Relaxed surfaces of MnCo5Al6 (Cmmm)

Miller indices refer to the conventional cell with roughly a = 4.0 Å, b = 12.1 Å, c = 5.8 Å. A slab's termination, or an adsorbate's site, needn't be the most stable one. Unless it was free, the lattice is the bulk crystal's, which may come from another functional.

A (132) slab (36 Al, 30 Co and 6 Mn atoms, net moment 17.1 μB), relaxed in r2SCAN:
72
Lattice="8.5111 0 0 2.8469 8.1385 0 0 0 24.5778" pbc="T T F"
Al 7.102 6.205 6.941
Mn 8.505 4.071 7.021
Al 4.173 6.109 6.997
Co 0.016 0.032 7.226
Co 5.627 0.006 7.238
Al 1.487 1.968 7.212
Al 7.021 1.963 7.227
Al 4.261 2.05 7.212
Al 9.982 6.2 7.187
Co 2.782 4.08 7.303
Co 5.733 4.132 7.349
Co 5.697 8.088 7.3
Mn 5.693 6.079 9.119
Al 1.414 0.05 9.176
Co 8.475 6.097 9.237
Al 9.9 8.128 9.164
Al 4.289 0.058 9.253
Co 2.822 2.032 9.277
Co 5.673 2.036 9.289
Co 8.522 2.013 9.273
Al 4.211 4.006 9.263
Al 7.14 3.993 9.29
Al 9.935 4.075 9.271
Co 2.874 6.132 9.301
Al 4.218 2.013 11.237
Al 7.101 2.078 11.222
Co 5.712 0.013 11.289
Al 1.453 2.072 11.292
Co 5.681 4.041 11.293
Co 8.513 4.044 11.281
Co 2.842 4.053 11.288
Al 4.288 6.02 11.305
Al 9.89 6.026 11.262
Al 7.122 6.089 11.297
Mn 2.842 8.114 11.26
Co 5.646 8.11 11.254
Co 2.88 2.006 13.324
Mn 5.684 2.003 13.318
Co 8.478 1.965 13.288
Al 9.915 4.028 13.281
Al 4.238 4.096 13.272
Al 7.147 4.09 13.315
Co 2.845 6.076 13.285
Co 5.684 6.063 13.29
Co 8.524 6.073 13.297
Al 7.073 8.044 13.286
Al 4.308 8.103 13.341
Al 9.936 8.039 13.356
Al 1.39 1.92 15.325
Co 5.652 3.984 15.277
Co 8.562 4.02 15.341
Al 7.102 6.042 15.307
Al 4.315 6.111 15.315
Al 9.897 6.123 15.288
Co 2.853 8.081 15.289
Co 5.704 8.084 15.3
Co 8.515 8.103 15.305
Al 4.265 1.928 15.402
Al 7.137 1.988 15.414
Mn 2.833 4.038 15.459
Co 2.792 5.984 17.229
Co 2.829 2.028 17.278
Co 8.563 1.971 17.339
Co 5.744 6.036 17.275
Al 4.192 0.01 17.366
Al 7.17 0.015 17.351
Co 5.663 1.946 17.352
Al 7.056 3.917 17.39
Al 4.265 8.066 17.366
Al 1.424 3.911 17.636
Al 4.353 4.007 17.581
Mn 8.532 6.046 17.557

A (010) slab (12 Al, 10 Co and 2 Mn atoms, net moment 4.4 μB), relaxed in r2SCAN with the first 8 atoms held:
24
Lattice="4.0087 0 0 0 5.8344 0 0 0 24.3673" pbc="T T F"
Mn 0 0 11.204
Al 2.004 1.551 11.204
Co 0 2.917 11.204
Al 2.004 4.284 11.204
Co 2.004 0 13.163
Co 2.004 2.917 13.203
Al 0 1.496 13.268
Al 0 4.339 13.268
Co 0 0 7.203
Al 2.004 1.448 7.192
Co 0 2.917 7.166
Al 2.004 4.386 7.192
Al 0 1.5 9.105
Al 0 4.335 9.105
Co 2.004 2.917 9.212
Co 2.004 0 9.305
Co 0 0 15.212
Al 2.004 1.455 15.204
Co 0 2.917 15.19
Al 2.004 4.379 15.204
Al 0 1.542 17.2
Co 2.004 2.917 17.178
Al 0 4.292 17.2
Mn 2.004 0 17.524

A (100) slab (36 Al, 30 Co and 6 Mn atoms, net moment 14 μB), relaxed in r2SCAN:
72
Lattice="5.8344 0 0 0 12.047 0 0 0 24.3017" pbc="T T F"
Mn 0 0 6.78
Co 2.917 0 7
Al 1.544 6.023 6.975
Al 4.291 6.023 6.975
Al 1.497 2.116 7.112
Al 4.337 2.116 7.112
Al 1.497 9.931 7.112
Al 4.337 9.931 7.112
Co 2.917 4.047 7.19
Co 2.917 8 7.19
Co 0 4.111 7.27
Co 0 7.936 7.27
Al 1.52 0 9.01
Al 4.314 0 9.01
Mn 0 6.023 9.066
Co 0 1.955 9.193
Co 2.917 1.984 9.164
Al 1.511 3.958 9.164
Al 4.324 3.958 9.164
Co 2.917 6.023 9.162
Al 1.511 8.089 9.164
Al 4.324 8.089 9.164
Co 0 10.092 9.193
Co 2.917 10.063 9.164
Mn 0 0 11.08
Co 2.917 0 11.104
Al 1.498 2.063 11.146
Al 4.337 2.063 11.146
Al 1.498 9.984 11.146
Al 4.337 9.984 11.146
Co 2.917 4.032 11.175
Co 0 4.065 11.171
Al 1.536 6.023 11.158
Al 4.299 6.023 11.158
Co 0 7.982 11.171
Co 2.917 8.015 11.175
Al 1.536 0 13.144
Al 4.299 0 13.144
Co 0 1.959 13.13
Co 2.917 1.992 13.127
Co 0 10.088 13.13
Co 2.917 10.055 13.127
Al 1.498 3.961 13.156
Al 4.337 3.961 13.156
Mn 0 6.023 13.221
Co 2.917 6.023 13.197
Al 1.498 8.086 13.156
Al 4.337 8.086 13.156
Co 2.917 0 15.139
Al 1.511 2.065 15.137
Al 4.324 2.065 15.137
Co 2.917 4.039 15.138
Co 0 4.069 15.109
Co 0 7.978 15.109
Co 2.917 8.008 15.138
Al 1.511 9.982 15.137
Al 4.324 9.982 15.137
Mn 0 0 15.236
Al 1.52 6.023 15.292
Al 4.314 6.023 15.292
Co 0 1.913 17.032
Co 0 10.134 17.032
Co 2.917 1.977 17.112
Co 2.917 10.07 17.112
Al 1.497 3.907 17.19
Al 4.337 3.907 17.19
Al 1.497 8.14 17.19
Al 4.337 8.14 17.19
Al 1.544 0 17.327
Al 4.291 0 17.327
Co 2.917 6.023 17.301
Mn 0 6.023 17.522

A (010) slab (12 Al, 10 Co and 2 Mn atoms, net moment 5.5 μB), relaxed in r2SCAN:
24
Lattice="4.0087 0 0 0 5.8344 0 0 0 24.4315" pbc="T T F"
Al 0 1.534 7.038
Al 0 4.301 7.038
Co 2.004 2.917 7.209
Co 2.004 0 7.345
Mn 0 0 9.12
Al 2.004 1.571 9.214
Co 0 2.917 9.244
Al 2.004 4.264 9.214
Co 2.004 0 11.177
Co 2.004 2.917 11.227
Al 0 1.478 11.255
Al 0 4.357 11.255
Al 2.004 1.478 13.177
Co 0 2.917 13.205
Al 2.004 4.357 13.177
Co 0 0 13.254
Al 0 1.571 15.217
Co 2.004 2.917 15.188
Al 0 4.264 15.217
Mn 2.004 0 15.311
Co 0 0 17.086
Co 0 2.917 17.222
Al 2.004 1.534 17.394
Al 2.004 4.301 17.394

A (110) slab (36 Al, 30 Co and 6 Mn atoms, net moment 11.7 μB), relaxed in r2SCAN:
72
Lattice="5.8344 0 0 0 12.6964 0 0 0 25.6909" pbc="T T F"
Mn 0 12.262 6.895
Co 2.917 12.568 7.164
Al 1.472 1.83 7.76
Al 4.363 1.83 7.76
Al 1.418 8.422 7.872
Al 4.417 8.422 7.872
Co 2.917 3.707 8.383
Co 2.917 10.224 8.354
Co 0 3.735 8.484
Co 0 10.222 8.541
Al 1.517 5.667 8.821
Al 4.317 5.667 8.821
Al 1.518 12.075 9.056
Al 4.316 12.075 9.056
Co 0 7.537 9.64
Co 2.917 7.546 9.557
Co 2.917 1.23 9.726
Co 0 1.197 9.76
Al 1.519 3.094 10.274
Al 4.316 3.094 10.274
Al 1.526 9.465 10.31
Al 4.308 9.465 10.31
Mn 0 5.073 10.816
Co 2.917 5.098 10.873
Mn 0 11.397 10.968
Co 2.917 11.414 10.982
Al 1.494 0.675 11.618
Al 4.34 0.675 11.618
Al 1.499 7.03 11.563
Al 4.335 7.03 11.563
Co 0 2.603 12.226
Co 2.917 2.559 12.211
Co 0 8.926 12.237
Co 2.917 8.887 12.232
Al 1.545 4.472 12.792
Al 4.289 4.472 12.792
Al 1.545 10.776 12.899
Al 4.289 10.776 12.899
Co 0 6.322 13.454
Co 2.917 6.361 13.459
Co 0 12.644 13.465
Co 2.917 12.689 13.48
Al 1.494 1.876 14.073
Al 4.34 1.876 14.073
Al 1.499 8.218 14.128
Al 4.335 8.218 14.128
Co 2.917 3.833 14.709
Mn 0 3.851 14.723
Co 2.917 10.15 14.818
Mn 0 10.175 14.875
Al 1.526 5.782 15.381
Al 4.308 5.782 15.381
Al 1.519 12.154 15.417
Al 4.316 12.154 15.417
Co 0 1.354 15.931
Co 2.917 1.321 15.965
Co 0 7.71 16.051
Co 2.917 7.701 16.134
Al 1.518 3.173 16.634
Al 4.316 3.173 16.634
Al 1.517 9.58 16.87
Al 4.317 9.58 16.87
Co 0 5.025 17.15
Co 0 11.513 17.207
Co 2.917 5.023 17.336
Co 2.917 11.541 17.308
Al 1.418 6.826 17.819
Al 4.417 6.826 17.819
Al 1.472 0.721 17.931
Al 4.363 0.721 17.931
Co 2.917 2.68 18.527
Mn 0 2.986 18.796

A (131) slab (30 Al, 25 Co and 5 Mn atoms, net moment 10.7 μB), relaxed in r2SCAN with the first 24 atoms held:
60
Lattice="7.0788 0 0 3.4051 7.8003 0 0 0 26.4816" pbc="T T F"
Co 3.539 1.544 10.992
Co 4.674 4.157 11.003
Co 5.809 6.751 10.998
Al 2.368 3.569 11.616
Al 1.233 1.056 11.687
Al 3.548 6.193 11.676
Co 5.944 0.464 12.243
Co 7.079 3.138 12.304
Mn 8.214 5.701 12.273
Al 3.576 0.033 12.931
Al 4.711 2.546 12.859
Al 5.801 5.209 12.871
Co 3.539 4.651 13.549
Co 4.674 7.245 13.544
Co 2.404 2.058 13.555
Al 7.177 1.47 14.168
Al 8.357 4.093 14.227
Al 9.447 6.757 14.239
Mn 5.944 3.602 14.825
Co 7.079 6.165 14.794
Co 4.809 1.039 14.855
Al 2.441 0.447 15.411
Al 3.531 3.11 15.422
Al 4.711 5.734 15.482
Mn 2.594 1.921 6.918
Co 3.597 4.597 7.249
Co 4.551 7.381 7.372
Al 7.056 1.703 7.64
Al 9.26 6.65 7.673
Al 8.243 4.148 7.802
Co 5.783 3.678 8.299
Co 6.939 6.208 8.334
Co 4.748 1.056 8.379
Al 2.468 0.519 9.119
Al 3.498 3.118 9.14
Al 4.669 5.66 9.112
Mn 0.023 0.023 9.61
Co 1.139 2.566 9.751
Co 9.35 5.219 9.796
Al 6.98 4.649 10.246
Al 5.856 2.14 10.348
Al 8.082 7.288 10.264
Co 1.301 2.532 16.131
Co 2.423 5.15 16.102
Co 3.549 7.758 16.123
Al 8.289 7.177 16.675
Al 6.094 2.008 16.765
Al 7.178 4.65 16.76
Mn 3.643 1.514 17.408
Co 4.763 4.079 17.359
Co 5.904 6.756 17.408
Al 1.207 0.957 18.139
Al 2.428 3.685 18.113
Al 3.557 6.199 18.071
Co 5.913 0.461 18.567
Co 7.225 3.082 18.628
Co 8.308 5.714 18.566
Al 6.092 5.096 19.161
Al 5.034 2.544 19.256
Al 7.166 7.624 19.308

A (221) slab (36 Al, 30 Co and 6 Mn atoms, net moment 15 μB), relaxed in r2SCAN with the first 28 atoms held:
72
Lattice="6.3482 0 0 -1.2657 12.2731 0 0 0 24.9731" pbc="T T F"
Co -0.002 10.285 10.452
Al 1.858 11.828 10.6
Mn 5.083 1.179 10.756
Al 0.693 2.803 10.912
Co 2.553 4.346 11.06
Al 4.45 5.841 11.237
Co -0.039 7.507 11.345
Al 1.858 9.125 11.481
Co 3.817 10.678 11.66
Al -0.573 12.232 11.84
Co 2.59 1.576 11.976
Al 4.45 3.243 12.084
Co -0.002 4.737 12.261
Al 1.858 6.281 12.409
Mn 3.817 7.905 12.565
Al -0.573 9.529 12.721
Co 1.287 11.072 12.868
Al 4.45 0.294 13.045
Co -0.039 1.96 13.153
Al 1.858 3.578 13.29
Co 3.817 5.131 13.469
Al -0.573 6.684 13.648
Co 1.325 8.302 13.784
Al 3.184 9.969 13.892
Co 5.081 11.463 14.069
Al 1.858 0.733 14.217
Mn 3.817 2.358 14.373
Al 5.775 3.982 14.529
Mn 3.22 10.726 7.058
Al 1.99 1.519 7.443
Co 3.773 3.036 7.536
Al 5.741 4.501 7.556
Al 3.013 7.99 7.845
Co 1.104 6.24 7.903
Co 5.025 9.356 8.094
Al 0.611 11.069 8.208
Al 5.721 1.881 8.342
Co 3.782 0.376 8.463
Co 1.252 3.472 8.641
Al 3.093 5.045 8.741
Mn 5.122 6.741 8.697
Al 0.69 8.365 9.07
Co 2.537 9.93 9.278
Al 4.486 11.425 9.302
Co 1.21 0.797 9.611
Al 3.115 2.387 9.737
Co 5.069 3.895 9.836
Al 0.64 5.454 10.058
Co 2.578 7.129 10.146
Al 4.449 8.745 10.275
Co 1.309 5.512 14.703
Al 3.209 7.058 14.845
Co 5.06 8.701 14.946
Al 0.65 10.337 15.071
Co 2.573 11.891 15.289
Al 5.786 1.151 15.408
Co 1.372 2.738 15.534
Al 3.186 4.41 15.873
Co 5.088 5.879 15.89
Al 0.588 7.445 16.039
Mn 2.519 9.046 16.425
Al 4.548 10.737 16.371
Co 1.307 0.041 16.476
Co 5.145 3.151 16.686
Al 3.207 1.586 16.766
Al 0.615 4.753 16.914
Co 2.621 6.514 17.048
Co 0.192 9.573 17.23
Al 4.654 7.849 17.25
Co 5.155 0.445 17.61
Al 1.903 11.292 17.593
Al 0.588 1.988 17.686

A (110) slab (18 Al, 15 Co and 3 Mn atoms, net moment 5.9 μB), relaxed in r2SCAN with the first 16 atoms held:
36
Lattice="5.8344 0 0 0 6.3482 0 0 0 25.0392" pbc="T T F"
Mn 0 0 10.292
Co 2.917 0 10.292
Al 1.496 1.958 10.944
Al 4.339 1.958 10.944
Co 2.917 3.818 11.563
Co 0 3.856 11.575
Al 1.551 5.715 12.194
Al 4.284 5.715 12.194
Co 0 1.227 12.813
Co 2.917 1.264 12.825
Al 1.496 3.124 13.444
Al 4.339 3.124 13.444
Mn 0 5.083 14.096
Co 2.917 5.083 14.096
Al 1.496 0.693 14.747
Al 4.339 0.693 14.747
Al 1.439 3.323 7.241
Al 4.395 3.323 7.241
Co 2.917 5.063 7.808
Co 0 5.107 7.93
Al 1.51 0.632 8.263
Al 4.324 0.632 8.263
Co 0 2.46 9.018
Co 2.917 2.475 8.983
Al 1.515 4.386 9.681
Al 4.32 4.386 9.681
Co 0 2.608 15.305
Co 2.917 2.558 15.346
Al 1.52 4.451 16.023
Al 4.315 4.451 16.023
Co 0 6.344 16.576
Co 2.917 6.33 16.716
Al 1.454 1.939 17.256
Al 4.381 1.939 17.256
Co 2.917 3.885 17.902
Mn 0 4.175 18.162

A (151) slab (36 Al, 30 Co and 6 Mn atoms, net moment 14.9 μB), relaxed in r2SCAN with the first 26 atoms held:
72
Lattice="7.0788 0 0 -1.4036 10.223 0 0 0 25.7653" pbc="T T F"
Al 2.368 2.983 10.838
Co 5.809 6.219 11.033
Al 2.172 9.454 11.229
Co 0 2.394 11.397
Al 3.548 5.509 11.551
Co -0.134 8.731 11.675
Al 4.711 1.683 11.787
Mn 1.135 4.884 12.007
Al 4.638 8.085 12.227
Co 2.404 1.036 12.338
Al 5.801 4.259 12.463
Co 2.27 7.373 12.617
Al 0.098 0.314 12.785
Co 3.539 3.549 12.98
Al -0.098 6.784 13.175
Co 3.405 9.948 13.344
Al 1.278 2.84 13.498
Co 4.674 6.062 13.622
Al 1.037 9.236 13.734
Mn 5.944 2.214 13.954
Al 2.368 5.416 14.174
Co 5.809 8.59 14.285
Al 3.531 1.589 14.41
Co 0 4.704 14.564
Al 3.503 7.867 14.732
Co 1.269 0.88 14.927
Co 4.942 1.49 7.212
Al 1.005 4.526 7.472
Al 2.576 0.77 7.615
Co 4.652 7.739 7.691
Mn 0.095 0.016 7.795
Co 5.861 3.62 7.825
Al 2.086 7.054 7.886
Al 3.475 3.205 8.248
Co -0.164 6.394 8.407
Al 3.301 9.641 8.473
Co 1.179 2.474 8.724
Al 4.669 5.52 8.78
Co 1.026 8.956 9.036
Al 5.929 1.832 9.349
Co 2.278 5.073 9.472
Al 5.894 8.266 9.619
Co 3.556 1.176 9.756
Al -0.118 4.359 9.854
Mn 3.472 7.534 9.939
Al 1.219 0.532 10.232
Co 4.664 3.687 10.392
Al 1.013 6.946 10.481
Co 4.52 10.036 10.712
Al 4.709 4.117 15.128
Co 1.16 7.274 15.28
Al 6.067 0.15 15.47
Co 2.404 3.423 15.577
Al 5.884 6.558 15.71
Mn 2.222 9.787 16.011
Al 0.105 2.737 16.101
Co 3.526 5.912 16.237
Al -0.2 9.117 16.325
Co 4.806 2.013 16.476
Al 1.163 5.253 16.708
Co 4.682 8.356 16.91
Al 2.412 1.528 17.142
Co 5.897 4.591 17.233
Co 0.141 0.731 17.54
Al 2.416 7.67 17.491
Al 3.581 3.871 17.672
Al 4.995 0.01 18.092
Co 1.176 3.315 18.143
Mn -0.061 7.229 18.1
Al 4.665 6.345 18.228
Co 1.111 9.566 18.235
Al 6.013 2.559 18.506

A (112) slab (30 Al, 25 Co and 5 Mn atoms, net moment 16 μB), relaxed in r2SCAN:
60
Lattice="6.3482 0 0 -2.5313 9.587 0 0 0 25.12" pbc="T T F"
Al 2.001 1.449 7.175
Co 1.157 3.805 7.263
Al 0.564 6.149 7.264
Co -0.145 8.615 7.349
Al 5.602 2.396 7.695
Mn 3.781 9.526 7.721
Al 4.426 7.016 7.934
Co -1.23 4.693 8.1
Al 3.127 3.393 8.568
Co 3.873 0.931 8.721
Co 2.511 5.748 8.699
Al 1.849 8.109 8.725
Co 1.224 2.005 9.487
Al 0.689 4.426 9.524
Co -0.022 6.799 9.55
Al -0.635 9.183 9.558
Mn 5.066 2.98 10.152
Al 4.417 5.442 10.195
Al 5.73 0.528 10.268
Co 3.8 7.764 10.267
Al 3.125 1.578 11.014
Co 2.584 4.012 11.032
Al 1.863 6.402 10.974
Co 1.289 8.801 11.045
Co 1.264 0.23 11.805
Al 0.671 2.618 11.807
Co -0.062 5.021 11.812
Al -0.583 7.468 11.802
Al 3.189 8.496 12.523
Co 5.083 1.243 12.56
Al 4.445 3.576 12.597
Mn 3.817 6.036 12.56
Co 2.552 2.256 13.315
Al 1.869 4.605 13.318
Co 1.347 7.052 13.308
Al 0.615 9.455 13.313
Al 0.692 0.908 14.106
Co -0.004 3.272 14.075
Al -0.578 5.67 14.146
Co -1.299 8.06 14.088
Al 4.435 1.958 14.852
Co 3.834 4.309 14.853
Al 3.216 6.631 14.925
Mn 2.568 9.093 14.968
Co 2.593 0.481 15.633
Al 1.92 2.89 15.561
Co 1.308 5.274 15.57
Al 0.596 7.647 15.596
Co -0.056 1.554 16.399
Al -0.563 3.964 16.394
Co -1.225 6.325 16.421
Al -1.842 8.68 16.552
Co 2.515 7.38 17.02
Al 3.208 5.057 17.186
Al 4.563 0.09 17.425
Mn 3.852 2.547 17.399
Co 1.431 3.458 17.771
Al 1.816 1.037 17.945
Al 0.722 5.923 17.856
Co 0.129 8.268 17.857

A (150) slab (30 Al, 25 Co and 5 Mn atoms, net moment 7.6 μB), relaxed in r2SCAN with the first 24 atoms held:
60
Lattice="5.8344 0 0 0 11.6926 0 0 0 24.2539" pbc="T T F"
Mn 0 3.436 10.238
Co 2.917 3.436 10.238
Al 1.496 10.629 10.534
Al 4.339 10.629 10.534
Co 0 6.163 10.885
Co 2.917 6.184 10.919
Al 1.551 1.718 11.27
Al 4.284 1.718 11.27
Co 2.917 8.945 11.622
Co 0 8.965 11.656
Al 1.496 4.499 12.007
Al 4.339 4.499 12.007
Mn 0 0 12.303
Co 2.917 0 12.303
Al 1.496 7.193 12.599
Al 4.339 7.193 12.599
Co 0 2.727 12.95
Co 2.917 2.748 12.984
Al 1.551 9.975 13.335
Al 4.284 9.975 13.335
Co 0 5.529 13.721
Co 2.917 5.509 13.687
Al 1.496 1.063 14.072
Al 4.339 1.063 14.072
Al 1.506 8.613 7.177
Al 4.328 8.613 7.177
Co 2.917 4.311 7.436
Co 0 4.19 7.664
Mn 0 6.71 7.888
Al 1.444 11.349 7.937
Al 4.39 11.349 7.937
Co 2.917 6.908 8.132
Al 1.548 2.427 8.408
Al 4.286 2.427 8.408
Co 0 9.631 8.785
Co 2.917 9.653 8.782
Al 1.555 5.19 9.232
Al 4.279 5.19 9.232
Co 2.917 0.704 9.486
Co 0 0.753 9.539
Al 1.468 7.917 9.896
Al 4.367 7.917 9.896
Co 2.917 8.236 14.375
Mn 0 8.24 14.477
Al 1.464 3.757 14.679
Al 4.371 3.757 14.679
Co 0 10.926 15.073
Co 2.917 10.981 15.154
Al 1.538 6.43 15.41
Al 4.296 6.43 15.41
Co 0 2.106 15.73
Co 2.917 2.141 15.79
Al 1.552 9.259 16.243
Al 4.282 9.259 16.243
Co 2.917 4.71 16.534
Al 1.429 0.46 16.645
Al 4.405 0.46 16.645
Mn 0 4.661 16.789
Co 0 7.423 16.952
Co 2.917 7.336 17.173

A (021) slab (36 Al, 30 Co and 6 Mn atoms, net moment 20.2 μB), relaxed in r2SCAN:
72
Lattice="8.0174 0 0 -2.0043 8.3859 0 0 0 26.8524" pbc="T T F"
Co 6.01 6.254 7.361
Al 6.017 3.851 7.57
Al 2.004 4.11 7.608
Al 0.162 7.206 7.982
Al 3.844 7.223 7.984
Co 2.051 1.325 8.065
Co 5.966 1.322 8.077
Co -0.036 4.916 8.552
Co 4.048 4.937 8.555
Al 0.011 2.528 8.833
Al 3.996 2.591 8.85
Mn -1.997 8.371 8.957
Mn 3.998 0.121 9.134
Al 2.003 5.92 9.588
Al 6.017 5.877 9.696
Co 1.996 3.494 9.942
Co 6.019 3.452 9.965
Al 6.044 1.039 10.389
Al 1.972 1.055 10.38
Co 0.012 6.963 10.604
Co 3.997 6.96 10.603
Al 0.003 4.51 10.908
Al 4.005 4.506 10.909
Co 4.003 2.055 11.34
Co 0.004 2.071 11.353
Al 2.004 7.958 11.705
Al 6.014 7.956 11.678
Co 2.003 5.449 12.064
Co 6.014 5.45 12.089
Al 2.008 2.975 12.318
Al 6.009 2.972 12.317
Co 1.999 0.59 12.736
Co 6.018 0.588 12.741
Al 0.001 6.589 13.056
Al 4.007 6.588 13.052
Mn 0.002 4.059 13.426
Mn 4.006 4.06 13.427
Al 0.001 1.53 13.801
Al 4.007 1.529 13.797
Co 2.01 7.529 14.116
Co 6.008 7.53 14.111
Al 2 5.143 14.534
Al 6.018 5.147 14.535
Co 2.005 2.669 14.789
Co 6.012 2.668 14.763
Al 2.004 0.161 15.147
Al 6.012 0.162 15.174
Co 4.004 6.048 15.499
Co 0.006 6.064 15.512
Al 0.003 3.612 15.943
Al 4.006 3.609 15.945
Co 0.012 1.158 16.25
Co 3.996 1.155 16.249
Al 2.037 7.064 16.472
Al 5.982 7.08 16.464
Co 2.013 4.625 16.91
Co 6.007 4.667 16.887
Al 6.009 2.242 17.156
Al 2.006 2.199 17.265
Mn 0.011 7.997 17.719
Mn 4.001 8.133 17.896
Al 0.012 5.528 18.002
Al 3.998 5.59 18.019
Co -0.039 3.181 18.298
Co 4.045 3.202 18.301
Co 1.957 6.793 18.788
Co 6.06 6.796 18.776
Al 0.164 0.896 18.868
Al 3.847 0.912 18.871
Al 2.005 4.009 19.244
Al 6.009 4.268 19.282
Co 6.016 1.865 19.492

A (150) slab (30 Al, 25 Co and 5 Mn atoms, net moment 12.3 μB), relaxed in r2SCAN:
60
Lattice="5.8344 0 0 0 11.6926 0 0 0 24.6055" pbc="T T F"
Al 1.602 8.706 7.202
Co 2.936 4.34 7.438
Co 5.805 4.26 7.667
Mn 5.672 6.923 7.784
Al 1.45 11.315 7.949
Al 4.409 11.277 7.948
Co 2.929 6.942 8.174
Al 1.562 2.444 8.335
Al 4.275 2.431 8.36
Co 0.016 9.634 8.833
Co 2.951 9.658 8.834
Al 4.274 5.249 9.235
Al 1.53 5.287 9.184
Co 2.924 0.721 9.458
Co 0.006 0.778 9.503
Al 1.458 7.941 9.9
Al 4.364 7.956 9.891
Mn 0.01 3.451 10.101
Co 2.903 3.466 10.234
Al 1.507 10.64 10.532
Al 4.343 10.653 10.548
Co 5.834 6.188 10.922
Co 2.904 6.218 10.952
Al 1.545 1.726 11.236
Al 4.29 1.735 11.235
Co 2.92 8.948 11.612
Co 0.001 8.99 11.659
Al 1.478 4.479 11.992
Al 4.356 4.474 11.984
Mn 0 0 12.303
Co 2.917 0 12.303
Al 1.478 7.218 12.622
Al 4.357 7.213 12.614
Co 5.834 2.702 12.946
Co 2.914 2.744 12.993
Al 1.544 9.957 13.37
Al 4.289 9.967 13.369
Co 0.001 5.504 13.684
Co 2.93 5.475 13.653
Al 1.491 1.039 14.057
Al 4.328 1.052 14.073
Co 2.931 8.227 14.372
Mn 5.824 8.242 14.504
Al 1.471 3.737 14.714
Al 4.377 3.752 14.706
Co 5.829 10.915 15.103
Co 2.91 10.971 15.147
Al 1.56 6.444 15.37
Al 4.304 6.406 15.422
Co 2.883 2.035 15.772
Co 5.819 2.058 15.772
Al 1.56 9.262 16.245
Al 4.273 9.248 16.27
Co 2.906 4.75 16.431
Al 1.425 0.415 16.657
Al 4.384 0.378 16.657
Mn 0.162 4.77 16.822
Co 0.029 7.432 16.939
Co 2.899 7.353 17.168
Al 4.233 2.986 17.404

A (011) slab (24 Al, 20 Co and 4 Mn atoms, net moment 9.5 μB), relaxed in r2SCAN with the first 18 atoms held:
48
Lattice="4.0087 0 0 0 13.3855 0 0 0 24.7149" pbc="T T F"
Al 2.004 6.627 10.525
Al 0 13.352 10.592
Co 0 2.35 11.016
Co 2.004 9.079 10.999
Al 0 4.745 11.375
Al 2.004 11.518 11.541
Co 2.004 0.528 11.899
Co 0 7.185 11.916
Al 2.004 2.912 12.324
Al 0 9.637 12.391
Mn 2.004 5.421 12.771
Co 0 12.114 12.771
Al 0 1.206 13.15
Al 2.004 7.931 13.217
Co 0 3.657 13.625
Co 2.004 10.315 13.642
Al 2.004 12.71 14
Al 0 6.097 14.166
Mn 2.004 0.727 7.223
Al 0 7.217 7.23
Co 0 9.54 7.666
Al 0 12.153 7.869
Al 2.004 5.4 8.08
Co 2.004 7.774 8.373
Co 0 1.053 8.537
Al 2.004 10.243 8.634
Al 0 3.436 8.791
Co 0 5.898 9.218
Co 2.004 12.596 9.359
Al 2.004 1.735 9.713
Al 0 8.306 9.755
Mn 0 10.847 10.056
Co 2.004 4.185 10.151
Co 2.004 1.785 14.546
Co 0 8.483 14.519
Al 0 10.886 14.848
Al 2.004 4.223 14.988
Co 2.004 6.73 15.377
Mn 0 13.257 15.58
Al 0 2.498 15.905
Al 2.004 9.178 15.859
Co 2.004 11.708 16.183
Co 0 4.947 16.305
Al 0 7.406 16.667
Al 2.004 0.758 16.872
Co 2.004 3.187 17.11
Co 0 10.055 17.062
Al 2.004 5.526 17.417

A (130) slab (24 Al, 20 Co and 4 Mn atoms, net moment 13.6 μB), relaxed in r2SCAN:
48
Lattice="5.8344 0 0 0 8.5111 0 0 0 25.6281" pbc="T T F"
Al 1.589 4.404 7.203
Al 1.451 7.186 7.316
Al 4.415 7.166 7.324
Mn 5.715 2.726 8.163
Co 2.913 2.893 8.522
Co 0.016 5.631 8.538
Co 2.956 5.676 8.534
Co 2.929 0.001 8.575
Co 0.005 0.004 8.7
Al 4.291 1.446 9.93
Al 1.527 1.465 9.891
Al 4.373 4.253 9.946
Al 1.455 4.254 9.982
Al 1.524 7.041 9.952
Al 4.332 7.058 9.972
Mn 0.018 0.022 11.375
Co 2.903 0.02 11.405
Co 0 2.796 11.38
Co 2.905 2.832 11.386
Co 0.002 5.697 11.43
Co 2.923 5.653 11.387
Al 1.496 4.218 12.776
Al 4.339 4.21 12.761
Al 1.546 7.087 12.819
Al 4.288 7.103 12.81
Al 1.495 1.469 12.867
Al 4.338 1.461 12.853
Co 2.911 0.026 14.241
Co 2.929 2.847 14.243
Co 0 2.883 14.248
Co 2.932 5.659 14.223
Co 5.832 8.493 14.198
Mn 5.816 5.657 14.253
Al 4.379 1.425 15.646
Al 1.461 1.426 15.682
Al 1.544 4.233 15.698
Al 4.308 4.214 15.737
Al 1.502 7.132 15.656
Al 4.311 7.149 15.676
Co 5.83 5.675 16.929
Co 2.878 0.003 17.094
Co 5.819 0.048 17.09
Co 2.921 2.786 17.106
Co 2.905 5.678 17.053
Mn 0.119 2.953 17.465
Al 1.42 7.024 18.305
Al 4.383 7.004 18.312
Al 4.246 1.276 18.426
